Relaxed structures: amorphous Zr0.7Be0.3O1.7 on 4H-SiC

The learned potential PET-MAD made the insulator by melting and quenching. DFT then relaxed each cell, the stacks only partly.

A periodic stack with two interfaces, and hydrogen caps where the channel is cut (Be11C120H24O75Si120Zr26), relaxed in r2SCAN:
376
Lattice="9.2284 5.328 0 -9.2284 5.328 0 0 0 43.5837" pbc="T T T"
Si 1.544 2.664 0.018
Si 0.014 5.345 0.027
Si 3.054 5.338 -0.001
Si 6.134 5.334 -0.001
Si -6.159 5.358 0.003
Si -4.599 7.993 0.031
C -3.085 1.79 0.602
C 0.002 1.78 0.621
C 3.086 1.786 0.648
C -1.525 4.442 0.62
C 1.54 4.443 0.632
C 7.67 4.432 0.594
C -7.696 4.475 0.623
C -4.616 4.455 0.592
C 4.603 4.452 0.613
C -3.068 7.09 0.611
C 0.015 7.133 0.596
C 3.068 7.12 0.606
Si -3.079 1.779 2.503
Si 0.001 1.776 2.51
Si -7.692 4.447 2.509
Si -4.614 4.442 2.502
Si -1.536 4.439 2.509
Si 1.54 4.44 2.518
Si 4.611 4.443 2.511
Si -6.151 7.102 2.523
Si -3.073 7.098 2.506
Si 0.004 7.112 2.499
Si 3.074 7.106 2.504
Si -1.543 9.764 2.5
C -1.538 0.888 3.142
C 1.538 0.888 3.142
C -6.152 3.552 3.142
C -3.076 3.552 3.142
C 0 3.552 3.142
C 3.076 3.552 3.142
C 6.152 3.552 3.142
C -4.614 6.216 3.142
C -1.538 6.216 3.142
C 1.538 6.216 3.142
C 4.614 6.216 3.142
C 0 8.88 3.142
Si -1.538 0.888 5.036
Si 1.538 0.888 5.036
Si -6.152 3.552 5.036
Si -3.076 3.552 5.036
Si 0 3.552 5.036
Si 3.076 3.552 5.036
Si 6.152 3.552 5.036
Si -4.614 6.216 5.036
Si -1.538 6.216 5.036
Si 1.538 6.216 5.036
Si 4.614 6.216 5.036
Si 0 8.88 5.036
C -3.076 1.776 5.666
C 0 1.776 5.666
C 3.076 1.776 5.666
C -7.69 4.44 5.666
C -4.614 4.44 5.666
C -1.538 4.44 5.666
C 1.538 4.44 5.666
C 4.614 4.44 5.666
C 7.69 4.44 5.666
C -3.076 7.104 5.666
C 0 7.104 5.666
C 3.076 7.104 5.666
Si -3.076 1.776 7.554
Si 0 1.776 7.554
Si 3.076 1.776 7.554
Si -7.69 4.44 7.554
Si -4.614 4.44 7.554
Si -1.538 4.44 7.554
Si 1.538 4.44 7.554
Si 4.614 4.44 7.554
Si 7.69 4.44 7.554
Si -3.076 7.104 7.554
Si 0 7.104 7.554
Si 3.076 7.104 7.554
C 0 0 8.178
C -4.614 2.664 8.178
C -1.538 2.664 8.178
C 1.538 2.664 8.178
C 4.614 2.664 8.178
C -6.152 5.328 8.178
C -3.076 5.328 8.178
C 0 5.328 8.178
C 3.076 5.328 8.178
C 6.152 5.328 8.178
C -1.538 7.992 8.178
C 1.538 7.992 8.178
Si 0 0 10.071
Si -4.614 2.664 10.071
Si -1.538 2.664 10.071
Si 1.538 2.664 10.071
Si 4.614 2.664 10.071
Si -6.152 5.328 10.071
Si -3.076 5.328 10.071
Si 0 5.328 10.071
Si 3.076 5.328 10.071
Si 6.152 5.328 10.071
Si -1.538 7.992 10.071
Si 1.538 7.992 10.071
C -3.076 1.776 10.702
C 0 1.776 10.702
C 3.076 1.776 10.702
C -7.69 4.44 10.702
C -4.614 4.44 10.702
C -1.538 4.44 10.702
C 1.538 4.44 10.702
C 4.614 4.44 10.702
C 7.69 4.44 10.702
C -3.076 7.104 10.702
C 0 7.104 10.702
C 3.076 7.104 10.702
H -3.076 1.776 11.772
H 0 1.776 11.772
H 3.076 1.776 11.772
H -7.69 4.44 11.772
H -4.614 4.44 11.772
H -1.538 4.44 11.772
H 1.538 4.44 11.772
H 4.614 4.44 11.772
H 7.69 4.44 11.772
H -3.076 7.104 11.772
H 0 7.104 11.772
H 3.076 7.104 11.772
H -3.076 1.776 15.632
H 0 1.776 15.632
H 3.076 1.776 15.632
H -7.69 4.44 15.632
H -4.614 4.44 15.632
H -1.538 4.44 15.632
H 1.538 4.44 15.632
H 4.614 4.44 15.632
H 7.69 4.44 15.632
H -3.076 7.104 15.632
H 0 7.104 15.632
H 3.076 7.104 15.632
C -3.076 1.776 16.702
C 0 1.776 16.702
C 3.076 1.776 16.702
C -7.69 4.44 16.702
C -4.614 4.44 16.702
C -1.538 4.44 16.702
C 1.538 4.44 16.702
C 4.614 4.44 16.702
C 7.69 4.44 16.702
C -3.076 7.104 16.702
C 0 7.104 16.702
C 3.076 7.104 16.702
Si 0 0 17.333
Si -4.614 2.664 17.333
Si -1.538 2.664 17.333
Si 1.538 2.664 17.333
Si 4.614 2.664 17.333
Si -6.152 5.328 17.333
Si -3.076 5.328 17.333
Si 0 5.328 17.333
Si 3.076 5.328 17.333
Si 6.152 5.328 17.333
Si -1.538 7.992 17.333
Si 1.538 7.992 17.333
C 0 0 19.227
C -4.614 2.664 19.227
C -1.538 2.664 19.227
C 1.538 2.664 19.227
C 4.614 2.664 19.227
C -6.152 5.328 19.227
C -3.076 5.328 19.227
C 0 5.328 19.227
C 3.076 5.328 19.227
C 6.152 5.328 19.227
C -1.538 7.992 19.227
C 1.538 7.992 19.227
Si -3.076 1.776 19.85
Si 0 1.776 19.85
Si 3.076 1.776 19.85
Si -7.69 4.44 19.85
Si -4.614 4.44 19.85
Si -1.538 4.44 19.85
Si 1.538 4.44 19.85
Si 4.614 4.44 19.85
Si 7.69 4.44 19.85
Si -3.076 7.104 19.85
Si 0 7.104 19.85
Si 3.076 7.104 19.85
C -3.076 1.776 21.738
C 0 1.776 21.738
C 3.076 1.776 21.738
C -7.69 4.44 21.738
C -4.614 4.44 21.738
C -1.538 4.44 21.738
C 1.538 4.44 21.738
C 4.614 4.44 21.738
C 7.69 4.44 21.738
C -3.076 7.104 21.738
C 0 7.104 21.738
C 3.076 7.104 21.738
Si -1.538 0.888 22.369
Si 1.538 0.888 22.369
Si -6.152 3.552 22.369
Si -3.076 3.552 22.369
Si 0 3.552 22.369
Si 3.076 3.552 22.369
Si 6.152 3.552 22.369
Si -4.614 6.216 22.369
Si -1.538 6.216 22.369
Si 1.538 6.216 22.369
Si 4.614 6.216 22.369
Si 0 8.88 22.369
C -1.538 0.888 24.262
C 1.538 0.888 24.262
C -6.152 3.552 24.262
C -3.076 3.552 24.262
C 0 3.552 24.262
C 3.076 3.552 24.262
C 6.152 3.552 24.262
C -4.614 6.216 24.262
C -1.538 6.216 24.262
C 1.538 6.216 24.262
C 4.614 6.216 24.262
C 0 8.88 24.262
Si -0.001 1.768 24.869
Si 3.075 1.784 24.913
Si -7.693 4.446 24.874
Si -4.611 4.437 24.906
Si -1.536 4.442 24.895
Si 1.543 4.434 24.903
Si 4.611 4.434 24.935
Si 7.687 4.441 24.902
Si -3.075 7.103 24.899
Si -0.003 7.092 24.891
Si 3.081 7.099 24.882
Si 6.143 7.098 24.878
C -0.022 1.749 26.741
C 3.063 1.788 26.827
C -7.694 4.449 26.751
C -4.608 4.43 26.819
C -1.534 4.427 26.785
C 1.548 4.418 26.804
C 7.684 4.435 26.811
C -3.065 7.094 26.776
C 0.002 7.072 26.784
C 3.079 7.098 26.771
C 6.122 7.084 26.751
C 4.603 4.422 26.887
Si -1.574 2.641 27.311
Si 1.539 7.996 27.299
Si 1.477 2.636 27.406
Si -6.153 5.332 27.39
Si -3.054 5.325 27.437
Si -1.53 7.974 27.394
Si 4.614 7.974 27.416
Si 0.001 10.644 27.403
Si 0.009 5.284 27.46
Si 3.055 5.345 27.455
Si 6.146 5.327 27.458
Si -4.585 7.939 27.514
O -1.582 2.452 28.937
O 1.573 8.108 28.933
O -6.174 5.396 29.014
O -1.427 8 29.043
O 0.026 0.056 29.093
O 1.145 2.595 29.068
O 0.143 5.138 29.08
O -2.951 5.392 29.056
O 6.162 5.446 29.114
O 2.912 5.506 29.129
O -4.434 7.756 29.125
O 4.62 7.833 29.084
Be -0.264 1.765 29.57
Zr 1.557 4.352 30.327
Zr 0.117 8.776 30.308
Zr 6.294 6.914 30.401
Zr 2.96 7.445 30.447
Zr -3.042 6.821 30.466
Zr -6.385 5.891 30.861
O -0.873 1.759 31.046
O 1.117 6.759 31.122
O 2.647 2.612 31.18
O 2.115 9.272 31.16
O -1.316 7.792 31.448
Be 3.912 3.447 31.54
O -4.629 5.707 31.551
O 4.565 7.362 31.619
O -3.837 8.351 31.647
O 3.308 4.911 31.777
O -0.351 9.997 31.926
O 0.401 4.313 31.969
Be -0.23 0.862 32.053
O 6.278 5.668 32.097
O -2.28 5.612 32.201
Zr -0.386 6.209 32.521
Zr -2.202 9.205 32.756
O 0.935 1.17 33.042
Be -3.78 5.404 33.061
Zr 4.469 5.779 33.215
Zr 0.698 3.253 33.744
O -3.743 3.969 33.77
O 0.488 8.006 33.75
Be -2.668 2.934 33.982
O 5.158 4.015 33.997
O -2.207 7.546 34.117
O -4.533 6.421 34.243
Be -3.824 7.754 34.228
Zr 0.812 9.999 34.152
O -1.166 2.682 34.288
O 7.956 4.88 34.34
O 0.417 5.558 34.28
O 3.017 6.889 34.258
Be 1.428 6.901 34.581
O 5.757 7.027 34.613
O -6.45 4.521 34.773
O 2.081 3.096 34.994
Zr -5.042 3.098 35.23
Be -5.353 5.728 35.422
Zr -1.71 1.029 35.748
Zr -1.055 7.039 35.749
O -8.857 5.539 36.062
O 0.948 7.439 36.147
Be 2.724 2.671 36.383
O -4.416 4.601 36.481
O -1.174 5.303 36.547
O -6.015 6.47 36.672
O 6.061 5.572 36.868
O 3.79 7.278 37.039
O -2.26 7.976 37.007
O -1.333 2.413 37.094
O 3.726 3.664 37.174
O 1.438 2.735 37.552
Be 4.853 6.286 37.578
Zr -0.298 3.956 37.721
Zr -7.849 5.926 37.814
Zr 1.889 7.271 37.94
Zr 5.583 3.78 37.961
O 1.506 5.228 38.081
Be 2.488 3.918 38.169
Zr -4.411 5.562 38.303
O 1.77 9.215 38.568
O 4.681 5.458 38.892
O -2.515 5.476 39.129
O 0.02 0.873 39.191
O -4.061 7.495 39.226
O -6.261 5.948 39.349
O 0.059 6.906 39.459
O -2.048 9.352 39.526
O -4.559 3.985 39.586
O -0.459 4.028 39.717
O 2.597 3.786 39.754
O -2.858 1.842 39.902
O 2.776 7.056 39.852
Zr -1.824 7.356 40.035
Zr 1.219 5.292 40.392
Zr -2.512 3.812 40.503
Zr -6.443 3.868 40.504
Zr 7.832 5.797 40.491
Zr 4.565 6.289 40.699
Zr 3.172 2.14 40.769
O -1.534 2.616 41.932
O -4.692 2.72 41.883
O -2.952 5.198 41.908
O 9.087 5.328 41.949
O -6.164 5.428 41.913
O 3.043 5.396 41.914
O 6.047 5.404 41.915
O -1.582 7.86 41.907
O 1.669 8.263 41.92
O 1.658 2.646 41.971
O 0.099 5.387 41.983
O -4.6 7.965 41.978
Si -1.542 7.973 43.544
Si 1.549 8.051 43.541
Si -4.631 2.686 43.571
Si -1.522 2.665 43.569
Si -3.053 5.317 43.551
Si 9.21 5.336 43.577

A periodic stack with two interfaces, and hydrogen caps where the channel is cut (Be11C120H24O75Si120Zr26), relaxed in r2SCAN:
376
Lattice="9.2284 5.328 0 -9.2284 5.328 0 0 0 43.4543" pbc="T T T"
Si 1.559 2.634 0.027
Si -1.53 2.684 0.028
Si 4.607 2.672 0.046
Si 3.086 5.304 0.042
Si 0.038 5.315 0.115
C -3.067 1.778 0.609
C 0.003 1.77 0.616
C -4.593 4.443 0.589
C 4.626 4.449 0.636
C 7.68 4.448 0.618
C -3.079 7.111 0.613
C 0.014 7.117 0.595
C 3.076 7.097 0.58
C 1.543 9.764 0.557
C -1.512 4.439 0.669
C 1.567 4.413 0.669
C -6.14 7.099 0.658
Si -3.073 1.774 2.508
Si 0 1.773 2.513
Si -4.61 4.441 2.493
Si -1.536 4.437 2.536
Si 1.546 4.431 2.541
Si 4.619 4.444 2.525
Si 7.687 4.443 2.507
Si -6.15 7.101 2.528
Si -3.078 7.104 2.509
Si 0.004 7.113 2.501
Si 3.073 7.104 2.494
Si 1.538 9.763 2.481
C -1.538 0.888 3.142
C 1.538 0.888 3.142
C -6.152 3.552 3.142
C -3.076 3.552 3.142
C 0 3.552 3.142
C 3.076 3.552 3.142
C 6.152 3.552 3.142
C -4.614 6.216 3.142
C -1.538 6.216 3.142
C 1.538 6.216 3.142
C 4.614 6.216 3.142
C 0 8.88 3.142
Si -1.538 0.888 5.036
Si 1.538 0.888 5.036
Si -6.152 3.552 5.036
Si -3.076 3.552 5.036
Si 0 3.552 5.036
Si 3.076 3.552 5.036
Si 6.152 3.552 5.036
Si -4.614 6.216 5.036
Si -1.538 6.216 5.036
Si 1.538 6.216 5.036
Si 4.614 6.216 5.036
Si 0 8.88 5.036
C -3.076 1.776 5.666
C 0 1.776 5.666
C 3.076 1.776 5.666
C -7.69 4.44 5.666
C -4.614 4.44 5.666
C -1.538 4.44 5.666
C 1.538 4.44 5.666
C 4.614 4.44 5.666
C 7.69 4.44 5.666
C -3.076 7.104 5.666
C 0 7.104 5.666
C 3.076 7.104 5.666
Si -3.076 1.776 7.554
Si 0 1.776 7.554
Si 3.076 1.776 7.554
Si -7.69 4.44 7.554
Si -4.614 4.44 7.554
Si -1.538 4.44 7.554
Si 1.538 4.44 7.554
Si 4.614 4.44 7.554
Si 7.69 4.44 7.554
Si -3.076 7.104 7.554
Si 0 7.104 7.554
Si 3.076 7.104 7.554
C 0 0 8.178
C -4.614 2.664 8.178
C -1.538 2.664 8.178
C 1.538 2.664 8.178
C 4.614 2.664 8.178
C -6.152 5.328 8.178
C -3.076 5.328 8.178
C 0 5.328 8.178
C 3.076 5.328 8.178
C 6.152 5.328 8.178
C -1.538 7.992 8.178
C 1.538 7.992 8.178
Si 0 0 10.071
Si -4.614 2.664 10.071
Si -1.538 2.664 10.071
Si 1.538 2.664 10.071
Si 4.614 2.664 10.071
Si -6.152 5.328 10.071
Si -3.076 5.328 10.071
Si 0 5.328 10.071
Si 3.076 5.328 10.071
Si 6.152 5.328 10.071
Si -1.538 7.992 10.071
Si 1.538 7.992 10.071
C -3.076 1.776 10.702
C 0 1.776 10.702
C 3.076 1.776 10.702
C -7.69 4.44 10.702
C -4.614 4.44 10.702
C -1.538 4.44 10.702
C 1.538 4.44 10.702
C 4.614 4.44 10.702
C 7.69 4.44 10.702
C -3.076 7.104 10.702
C 0 7.104 10.702
C 3.076 7.104 10.702
H -3.076 1.776 11.772
H 0 1.776 11.772
H 3.076 1.776 11.772
H -7.69 4.44 11.772
H -4.614 4.44 11.772
H -1.538 4.44 11.772
H 1.538 4.44 11.772
H 4.614 4.44 11.772
H 7.69 4.44 11.772
H -3.076 7.104 11.772
H 0 7.104 11.772
H 3.076 7.104 11.772
H -3.076 1.776 15.632
H 0 1.776 15.632
H 3.076 1.776 15.632
H -7.69 4.44 15.632
H -4.614 4.44 15.632
H -1.538 4.44 15.632
H 1.538 4.44 15.632
H 4.614 4.44 15.632
H 7.69 4.44 15.632
H -3.076 7.104 15.632
H 0 7.104 15.632
H 3.076 7.104 15.632
C -3.076 1.776 16.702
C 0 1.776 16.702
C 3.076 1.776 16.702
C -7.69 4.44 16.702
C -4.614 4.44 16.702
C -1.538 4.44 16.702
C 1.538 4.44 16.702
C 4.614 4.44 16.702
C 7.69 4.44 16.702
C -3.076 7.104 16.702
C 0 7.104 16.702
C 3.076 7.104 16.702
Si 0 0 17.333
Si -4.614 2.664 17.333
Si -1.538 2.664 17.333
Si 1.538 2.664 17.333
Si 4.614 2.664 17.333
Si -6.152 5.328 17.333
Si -3.076 5.328 17.333
Si 0 5.328 17.333
Si 3.076 5.328 17.333
Si 6.152 5.328 17.333
Si -1.538 7.992 17.333
Si 1.538 7.992 17.333
C 0 0 19.227
C -4.614 2.664 19.227
C -1.538 2.664 19.227
C 1.538 2.664 19.227
C 4.614 2.664 19.227
C -6.152 5.328 19.227
C -3.076 5.328 19.227
C 0 5.328 19.227
C 3.076 5.328 19.227
C 6.152 5.328 19.227
C -1.538 7.992 19.227
C 1.538 7.992 19.227
Si -3.076 1.776 19.85
Si 0 1.776 19.85
Si 3.076 1.776 19.85
Si -7.69 4.44 19.85
Si -4.614 4.44 19.85
Si -1.538 4.44 19.85
Si 1.538 4.44 19.85
Si 4.614 4.44 19.85
Si 7.69 4.44 19.85
Si -3.076 7.104 19.85
Si 0 7.104 19.85
Si 3.076 7.104 19.85
C -3.076 1.776 21.738
C 0 1.776 21.738
C 3.076 1.776 21.738
C -7.69 4.44 21.738
C -4.614 4.44 21.738
C -1.538 4.44 21.738
C 1.538 4.44 21.738
C 4.614 4.44 21.738
C 7.69 4.44 21.738
C -3.076 7.104 21.738
C 0 7.104 21.738
C 3.076 7.104 21.738
Si -1.538 0.888 22.369
Si 1.538 0.888 22.369
Si -6.152 3.552 22.369
Si -3.076 3.552 22.369
Si 0 3.552 22.369
Si 3.076 3.552 22.369
Si 6.152 3.552 22.369
Si -4.614 6.216 22.369
Si -1.538 6.216 22.369
Si 1.538 6.216 22.369
Si 4.614 6.216 22.369
Si 0 8.88 22.369
C -1.538 0.888 24.262
C 1.538 0.888 24.262
C -6.152 3.552 24.262
C -3.076 3.552 24.262
C 0 3.552 24.262
C 3.076 3.552 24.262
C 6.152 3.552 24.262
C -4.614 6.216 24.262
C -1.538 6.216 24.262
C 1.538 6.216 24.262
C 4.614 6.216 24.262
C 0 8.88 24.262
Si -3.074 1.776 24.893
Si -0.01 1.776 24.9
Si 3.073 1.779 24.892
Si -4.623 4.438 24.894
Si -1.535 4.435 24.892
Si 1.543 4.442 24.886
Si 4.612 4.429 24.888
Si -3.074 7.103 24.89
Si -0.004 7.105 24.917
Si 3.079 7.111 24.901
Si -1.537 9.763 24.885
Si 1.535 9.764 24.895
C -0.026 1.776 26.808
C 3.05 1.784 26.786
C -4.643 4.446 26.797
C -1.538 4.43 26.768
C 4.61 4.409 26.769
C 1.549 4.456 26.764
C -3.081 7.096 26.776
C -0.014 7.112 26.837
C 3.081 7.124 26.799
C 6.152 7.096 26.778
C -1.545 9.755 26.773
C 1.518 9.758 26.784
Si -3.078 5.314 27.337
Si -4.593 2.671 27.421
Si 1.514 2.693 27.357
Si -6.196 5.339 27.41
Si 0.004 5.324 27.424
Si 3.097 5.337 27.38
Si 6.141 5.304 27.35
Si -4.629 7.959 27.432
Si -1.568 7.995 27.441
Si 1.537 7.99 27.447
Si -0.022 10.64 27.389
Si -1.564 2.672 27.47
O 1.349 2.737 29.034
O -3.09 5.215 28.994
O 0.085 5.203 29.023
O 6.14 5.261 28.994
O -6.388 5.437 29.042
O 3.266 5.443 28.992
O -4.361 2.698 29.081
O -1.686 2.808 29.127
O 9.16 5.31 29.06
O -4.576 7.764 29.055
O 1.578 8.031 29.088
O -1.74 8.074 29.1
Be -3.013 3.703 29.637
Be 0.438 3.939 29.741
Zr 1.528 1.006 30.223
Zr 4.601 6.186 30.247
Zr -3.184 6.914 30.277
Zr 7.565 4.568 30.497
Zr 1.671 8.27 31.031
O 0.141 3.626 31.197
O -2.845 3.887 31.204
O 6.464 6.179 31.282
O -3.213 8.694 31.326
O -0.165 0.64 31.47
O 3.443 7.356 31.514
O -0.36 8.632 31.479
O 3.814 4.835 31.599
Zr -1.49 2.427 31.654
O -6.994 4.798 31.732
O 2.166 2.143 31.78
O -4.538 6.309 31.831
O -1.805 6.392 31.843
Zr 4.038 3.011 32.44
Be 1.111 3.255 32.406
Be -0.996 7.557 32.465
Be -5.623 5.275 32.578
O 1.192 6.949 32.554
Zr -2.742 5.098 33.06
Zr 2.865 5.908 33.116
O -0.056 2.383 33.282
O 2.086 4.108 33.32
O -4.694 4.169 33.403
Zr -8.332 5.805 33.446
Be -4.135 2.688 33.547
O -2.557 2.863 33.475
O -6.333 6.066 33.894
Be 0.717 7.609 33.916
O 4.756 3.829 34.036
O 4.635 6.585 33.958
O -0.866 7.722 34.024
O 7.809 5.114 34.133
O 1.034 9.228 34.254
O -1.138 4.744 34.449
O -3.563 6.26 34.516
Be -0.627 9.176 34.708
Zr 5.951 5.148 34.949
Zr -1.106 2.657 35.079
O 1.44 6.69 35.05
O 0.427 1.314 35.43
Zr -5.17 5.181 35.419
O 3.51 8.455 35.595
Be -3.161 7.127 35.777
O -2.676 1.662 35.991
Zr -0.072 5.591 35.961
O -2.942 8.727 36.225
O -0.332 9.251 36.34
Zr 1.649 8.553 36.391
O -0.005 3.655 36.565
O -6.862 5.333 36.625
O 4.551 5.383 36.646
O -1.876 6.404 36.571
O -3.728 4.085 36.737
O -4.362 6.769 36.827
O 2.795 3.084 36.916
Zr 4.734 7.462 37.037
Zr 1.44 1.799 37.126
O 0.519 7.08 37.461
Zr 4.581 3.616 37.646
Zr -1.324 8.139 37.678
Zr -3.294 5.452 38.141
O 2.804 8.205 38.104
O 4.925 6.856 38.914
O -2.794 9 38.891
O -1.713 6.356 39.117
O 1.579 1.374 39.203
O -4.767 6.01 39.293
O -0.139 8.883 39.327
O -2.837 3.901 39.493
O -0.181 3.558 39.614
O 3.793 3.605 39.603
Zr 1.54 7.746 39.638
O -1.588 0.938 39.735
O 1.34 5.874 39.784
Zr -3.238 2.115 40.408
Zr 0.059 1.875 40.505
Zr -1.296 4.981 40.485
Zr -5.925 6.935 40.46
Zr -1.679 9.634 40.517
Be 4.035 4.134 41.044
Be 1.6 5.334 41.154
O 6.046 5.33 41.74
O 1.614 7.95 41.69
O 1.575 2.534 41.82
O -1.518 2.753 41.813
O 4.459 2.82 41.85
O 3.024 5.12 41.809
O 9.059 5.378 41.782
O -6.101 5.491 41.812
O 4.679 7.935 41.807
O -1.571 8.124 41.819
O 0.233 5.235 41.932
O -2.752 5.364 41.85
Si 1.556 7.993 43.333
Si -4.607 2.665 43.429
Si -6.131 5.339 43.431
Si -3.026 5.334 43.44
Si 6.141 5.336 43.427
Si 9.214 5.321 43.428
Si -1.543 8 43.446
